Relaxed crystal structures

Si(BO3)F (R3), relaxed in r2SCAN:
{"group": "R3", "cell": {"a": 4.729, "c": 14.477}, "sites": [["Si", "3a", 0, 0, 0.0368], ["F", "3a", 0, 0, 0.1464], ["B", "3a", 0, 0, 0.3358], ["O", "9b", 0.2798, 0.3553, 0.0035]]}

BSO4F (P3), relaxed in r2SCAN:
{"group": "P3", "cell": {"a": 4.407, "c": 5.16}, "sites": [["S", "1b", "1/3", "2/3", 0.61], ["O", "1b", "1/3", "2/3", 0.8825], ["B", "1c", "2/3", "1/3", 0.3908], ["F", "1c", "2/3", "1/3", 0.1329], ["O", "3d", 0.3724, 0.3741, 0.4947]]}

BSO4F (P3), relaxed in r2SCAN:
{"group": "P3", "cell": {"a": 4.621, "c": 4.856}, "sites": [["S", "1b", "1/3", "2/3", 0.329], ["O", "1b", "1/3", "2/3", 0.6191], ["B", "1c", "2/3", "1/3", 0.3187], ["F", "1c", "2/3", "1/3", 0.5943], ["O", "3d", 0.4239, 0.4247, 0.1983]]}

B2P2O7F2 (P3), relaxed in r2SCAN:
{"group": "P3", "cell": {"a": 4.767, "c": 7.099}, "sites": [["B", "1a", 0, 0, 0.29], ["O", "1a", 0, 0, 0.4908], ["P", "1a", 0, 0, 0.7055], ["P", "1b", "1/3", "2/3", 0.2773], ["F", "1b", "1/3", "2/3", 0.4938], ["B", "1c", "2/3", "1/3", 0.7081], ["F", "1c", "2/3", "1/3", 0.5117], ["O", "3d", 0.2228, 0.3243, 0.2134], ["O", "3d", 0.7691, 0.6598, 0.7803]]}

B2P2O7F2 (P-3), relaxed in r2SCAN:
{"group": "P-3", "cell": {"a": 4.76, "c": 7.3}, "sites": [["O", "1b", 0, 0, 0.5], ["P", "2c", 0, 0, 0.7137], ["B", "2d", "2/3", "1/3", 0.7085], ["F", "2d", "2/3", "1/3", 0.5199], ["O", "6g", 0.7667, 0.6592, 0.7807]]}

BSO4F (R3), relaxed in r2SCAN:
{"group": "R3", "cell": {"a": 4.624, "c": 14.072}, "sites": [["S", "3a", 0, 0, 0.0458], ["O", "3a", 0, 0, 0.1459], ["B", "3a", 0, 0, 0.7088], ["F", "3a", 0, 0, 0.8039], ["O", "9b", 0.9077, 0.2403, 0.0006]]}

B2P2O7F2 (P-3), relaxed in r2SCAN:
{"group": "P-3", "cell": {"a": 4.79, "c": 7.041}, "sites": [["O", "1b", 0, 0, 0.5], ["B", "2c", 0, 0, 0.3043], ["P", "2d", "1/3", "2/3", 0.2809], ["F", "2d", "1/3", "2/3", 0.5009], ["O", "6g", 0.2209, 0.3244, 0.2187]]}

B2P2O7F2 (R-3), relaxed in r2SCAN:
{"group": "R-3", "cell": {"a": 4.758, "c": 21.477}, "sites": [["O", "3a", 0, 0, 0], ["P", "6c", 0, 0, 0.0727], ["B", "6c", 0, 0, 0.4041], ["F", "6c", 0, 0, 0.34], ["O", "18f", 0.2348, 0.3409, 0.0953]]}

Be2(BO3)(OH) (Pbca), relaxed in r2SCAN:
{"group": "Pbca", "cell": {"a": 9.761, "b": 12.14, "c": 4.426}, "sites": [["Be", "8c", 0.0016, 0.1889, 0.2599], ["Be", "8c", 0.2365, 0.068, 0.2772], ["B", "8c", 0.1057, 0.1067, 0.7732], ["O", "8c", 0.0368, 0.1875, 0.6185], ["O", "8c", 0.1001, 0.1026, 0.0824], ["O", "8c", 0.1869, 0.0342, 0.6172], ["O", "8c", 0.3382, 0.1746, 0.295], ["H", "8c", 0.3139, 0.2237, 0.4604]]}

B2P2O7F2 (P1), relaxed in r2SCAN:
{"group": "P1", "cell": {"a": 4.361, "b": 4.551, "c": 8.292, "alpha": 86.41, "beta": 89.78, "gamma": 118.46}, "sites": [["P", "1a", 0, 0, 0], ["P", "1a", 0.657, 0.3352, 0.436], ["B", "1a", 0.3359, 0.6654, 0.89], ["B", "1a", 0.9984, 0.0012, 0.3288], ["O", "1a", 0.2209, 0.9219, 0.8855], ["O", "1a", 0.6125, 0.742, 0.0092], ["O", "1a", 0.0354, 0.3424, 0.9468], ["O", "1a", 0.1357, 0.9962, 0.1723], ["O", "1a", 0.8812, 0.2559, 0.3246], ["O", "1a", 0.2728, 0.0773, 0.4474], ["O", "1a", 0.6982, 0.6787, 0.3855], ["F", "1a", 0.4556, 0.6587, 0.7384], ["F", "1a", 0.7844, 0.3344, 0.6058]]}

B2P2O7F2 (C2), relaxed in r2SCAN:
{"group": "C2", "cell": {"a": 8.035, "b": 4.367, "c": 8.344, "beta": 94.37}, "sites": [["P", "4c", -0.0027, 0, 0.8246], ["B", "4c", 0.1647, 0.506, 0.718], ["O", "2a", 0, 0.1443, 0], ["O", "4c", 0.0371, 0.2618, 0.7156], ["O", "4c", 0.1248, 0.7422, 0.8401], ["O", "4c", 0.8256, 0.8686, 0.7786], ["F", "4c", 0.1684, 0.6318, 0.5713]]}

B2P2O7F2 (P-1), relaxed in r2SCAN:
{"group": "P-1", "cell": {"a": 4.761, "b": 4.763, "c": 7.253, "alpha": 83.89, "beta": 76.34, "gamma": 60.02}, "sites": [["B", "2i", 0.4135, 0.3279, 0.7846], ["P", "2i", 0.0829, 0.9942, 0.7786], ["O", "1a", 0, 0, 0], ["O", "2i", 0.2163, 0.2257, 0.7093], ["O", "2i", 0.2325, 0.8999, 0.2905], ["O", "2i", 0.3416, 0.6517, 0.7101], ["F", "2i", 0.3411, 0.3321, 0.98]]}
